Relaxed structures from a DFT study of the asymmetric 47° grain boundary (-1 0 1)/(0 0 -1) in MnP-type NiSi

They can include metastable forms and reference structures, such as a clean host or a free molecule. Learned potentials proposed many of the starting structures, and made any amorphous part.

A form of the boundary (136 Ni and 136 Si atoms), relaxed in r2SCAN:
272
Lattice="6.6893 0 0.0012 0 15.2254 0.0135 3.3361 0.879 31.9963" pbc="T T T"
Si 2.509 14.261 0.317
Si 5.851 14.26 0.313
Si 2.508 6.644 0.411
Si 5.851 6.643 0.412
Si 2.508 11.128 0.828
Si 5.855 11.129 0.828
Ni 0.838 12.726 1.009
Ni 4.183 12.723 1.006
Si 2.509 3.534 1.14
Si 5.852 3.533 1.137
Ni 2.509 8.877 1.139
Ni 5.854 8.877 1.137
Ni 2.514 1.254 1.247
Ni 5.85 1.252 1.246
Ni 0.836 5.127 1.286
Ni 4.181 5.127 1.283
Ni 0.834 10.463 2.403
Ni 4.18 10.465 2.401
Ni 2.505 14.243 2.564
Ni 5.854 14.243 2.562
Ni 0.833 2.909 2.73
Ni 4.181 2.907 2.727
Ni 2.509 6.62 2.687
Ni 5.852 6.619 2.688
Si 0.836 0.622 2.783
Si 4.181 0.621 2.802
Si 0.835 8.204 2.752
Si 4.182 8.206 2.754
Si 0.836 12.69 3.259
Si 4.181 12.689 3.253
Si 0.833 5.142 3.595
Si 4.181 5.142 3.594
Si 2.508 10.765 3.898
Si 5.851 10.766 3.898
Si 2.514 3.203 4.311
Si 5.844 3.203 4.315
Si 2.512 15.234 4.712
Si 5.851 15.234 4.712
Si 2.509 7.683 4.776
Si 5.855 7.68 4.785
Ni 0.836 9.268 4.813
Ni 4.184 9.263 4.82
Ni 2.517 12.974 4.813
Ni 5.846 12.975 4.813
Ni 0.838 1.587 4.933
Ni 4.181 1.569 4.965
Ni 2.5 5.406 5.237
Ni 5.86 5.41 5.247
Ni 2.509 10.737 6.11
Ni 5.852 10.739 6.11
Ni 0.835 14.517 6.225
Si 0.836 12.287 6.338
Ni 4.18 14.534 6.295
Ni 0.849 7.112 6.388
Ni 4.166 7.097 6.394
Si 4.181 12.295 6.353
Ni 2.538 3.095 6.533
Ni 5.822 3.096 6.534
Si 0.838 4.715 6.939
Si 4.178 4.784 6.89
Si 0.835 9.511 7.109
Si 4.182 9.516 7.114
Si 4.179 1.476 7.25
Si 0.836 1.557 7.155
Si 2.45 14.786 7.805
Si 5.909 14.784 7.805
Si 2.503 6.706 7.99
Si 5.86 6.684 7.956
Si 2.499 11.445 8.223
Si 5.864 11.444 8.225
Ni 4.179 3.215 8.599
Ni 4.181 13.054 8.615
Ni 7.527 13.125 8.646
Ni 4.195 8.042 8.764
Ni 7.513 8.038 8.763
Ni 2.204 1.693 8.889
Ni 6.157 1.696 8.889
Ni 7.524 5.535 9.205
Ni 4.184 5.577 9.211
Ni 4.182 0.283 9.353
Ni 4.18 10.516 9.474
Ni 7.527 10.525 9.485
Si 2.382 3.93 9.743
Si 5.978 3.931 9.741
Si 2.511 8.935 10.007
Si 5.853 8.943 10.022
Si 2.516 14.018 10.046
Si 5.847 14.018 10.047
Si 7.525 1.876 10.75
Si 4.18 2.161 10.714
Si 4.181 7.099 10.9
Si 7.522 7.123 10.897
Si 4.18 12.227 10.908
Si 7.525 12.223 10.923
Ni 2.492 5.525 11.43
Ni 5.869 5.524 11.432
Ni 2.607 0.543 11.455
Ni 5.755 0.544 11.459
Ni 2.511 10.627 11.518
Ni 5.848 10.631 11.524
Ni 2.44 3.034 12.066
Ni 5.92 3.033 12.067
Ni 2.514 8.074 12.18
Ni 5.845 8.074 12.186
Ni 2.501 13.191 12.165
Ni 5.858 13.191 12.167
Si 4.179 4.538 12.66
Si 7.526 4.604 12.733
Si 7.524 14.856 12.67
Si 4.179 9.684 12.769
Si 7.525 9.676 12.759
Si 4.179 14.797 12.798
Si 2.522 1.403 13.649
Si 5.839 1.407 13.654
Si 2.511 6.395 13.661
Si 5.85 6.393 13.664
Si 2.503 11.508 13.69
Si 5.856 11.51 13.695
Ni 7.529 13.133 14.216
Ni 7.53 2.946 14.281
Ni 4.174 2.96 14.291
Ni 4.181 8.007 14.268
Ni 7.523 8.009 14.269
Ni 4.174 13.098 14.254
Ni 7.527 0.428 14.906
Ni 4.179 5.472 14.919
Ni 7.526 5.475 14.937
Ni 4.176 0.425 14.96
Ni 4.177 10.567 14.962
Ni 7.526 10.566 14.958
Si 5.853 3.885 15.531
Si 2.507 8.972 15.536
Si 5.852 8.983 15.54
Si 2.501 14.067 15.523
Si 5.859 14.057 15.503
Si 2.507 3.88 15.554
Si 7.524 12.253 16.441
Si 4.172 2.075 16.492
Si 7.53 2.066 16.472
Si 4.18 7.15 16.455
Si 7.524 7.16 16.459
Si 4.178 12.248 16.463
Ni 5.855 0.482 17.022
Ni 2.506 5.567 17.037
Ni 5.854 5.566 17.033
Ni 2.504 0.48 17.076
Ni 2.505 10.658 17.058
Ni 5.852 10.661 17.076
Ni 5.857 3.035 17.741
Ni 2.509 8.124 17.726
Ni 5.85 8.126 17.727
Ni 2.501 13.187 17.714
Ni 5.858 13.172 17.704
Ni 2.502 2.999 17.779
Si 4.175 4.623 18.299
Si 7.528 4.625 18.305
Si 4.181 9.739 18.331
Si 7.52 9.738 18.334
Si 4.192 14.726 18.341
Si 7.509 14.73 18.346
Si 5.852 1.336 19.197
Si 5.852 6.449 19.226
Si 2.506 6.457 19.236
Si 2.507 1.277 19.325
Si 2.505 11.529 19.262
Si 5.852 11.595 19.335
Ni 4.173 2.942 19.828
Ni 7.53 2.942 19.83
Ni 4.186 8.059 19.809
Ni 7.517 8.059 19.815
Ni 4.111 13.099 19.927
Ni 7.591 13.099 19.929
Ni 4.183 5.502 20.47
Ni 7.52 5.506 20.476
Ni 4.276 15.588 20.536
Ni 7.424 15.589 20.54
Ni 4.162 10.609 20.563
Ni 7.539 10.608 20.565
Si 2.506 3.91 21.072
Si 5.852 3.906 21.087
Si 2.509 9.01 21.098
Si 5.85 9.034 21.095
Si 2.506 14.257 21.245
Si 5.851 13.972 21.28
Si 4.184 2.115 21.948
Si 7.515 2.115 21.949
Si 4.178 7.19 21.973
Si 7.52 7.198 21.988
Si 4.053 12.202 22.254
Si 7.649 12.203 22.252
Ni 2.504 5.608 22.51
Ni 5.851 5.617 22.521
Ni 5.849 0.624 22.628
Ni 2.507 10.598 22.79
Ni 5.847 10.556 22.784
Ni 3.874 14.437 23.106
Ni 7.827 14.44 23.106
Ni 2.518 8.095 23.232
Ni 5.836 8.091 23.231
Ni 2.504 3.008 23.349
Ni 5.85 3.079 23.38
Ni 5.852 12.918 23.396
Si 4.167 4.689 23.77
Si 7.532 4.688 23.772
Si 4.171 9.449 24.039
Si 7.528 9.427 24.005
Si 4.122 1.349 24.19
Si 7.581 1.347 24.19
Si 5.852 14.657 24.745
Si 9.195 14.576 24.84
Si 5.849 6.617 24.881
Si 9.196 6.622 24.886
Si 5.853 11.349 25.105
Si 9.193 11.418 25.056
Ni 4.209 13.037 25.461
Ni 7.493 13.038 25.462
Si 5.85 3.838 25.642
Ni 5.865 9.035 25.601
Ni 9.182 9.021 25.607
Ni 5.851 1.598 25.7
Si 9.195 3.846 25.657
Ni 9.196 1.616 25.769
Ni 4.179 5.394 25.885
Ni 7.522 5.395 25.885
Ni 4.171 10.723 26.748
Ni 7.531 10.727 26.758
Ni 5.85 14.564 27.03
Ni 9.193 14.546 27.062
Ni 4.185 3.158 27.182
Ni 7.515 3.159 27.182
Ni 5.847 6.87 27.175
Ni 9.195 6.865 27.182
Si 4.176 8.453 27.21
Si 7.522 8.45 27.219
Si 4.18 0.899 27.283
Si 7.519 0.899 27.283
Si 4.187 12.93 27.68
Si 7.517 12.93 27.684
Si 4.18 5.367 28.097
Si 7.523 5.368 28.097
Si 5.85 10.991 28.401
Si 9.198 10.991 28.4
Si 5.85 3.444 28.741
Si 9.195 3.443 28.736
Si 5.85 7.927 29.241
Si 9.196 7.929 29.243
Si 5.85 15.512 29.193
Si 9.195 15.511 29.211
Ni 4.179 9.514 29.307
Ni 7.522 9.513 29.308
Ni 5.85 13.226 29.268
Ni 9.198 13.224 29.264
Ni 4.177 1.89 29.433
Ni 7.526 1.89 29.431
Ni 5.851 5.668 29.593
Ni 9.197 5.67 29.592
Ni 5.85 11.006 30.712
Ni 9.195 11.006 30.709
Ni 4.181 14.881 30.749
Ni 7.518 14.879 30.748
Ni 4.177 7.256 30.858
Ni 7.522 7.256 30.856
Si 4.179 12.6 30.858
Si 7.522 12.599 30.855
Ni 5.848 3.41 30.989
Ni 9.193 3.407 30.986
Si 4.176 5.004 31.167
Si 7.523 5.004 31.167
Si 4.181 9.49 31.583
Si 7.523 9.489 31.584
Si 4.18 1.873 31.682
Si 7.522 1.872 31.678
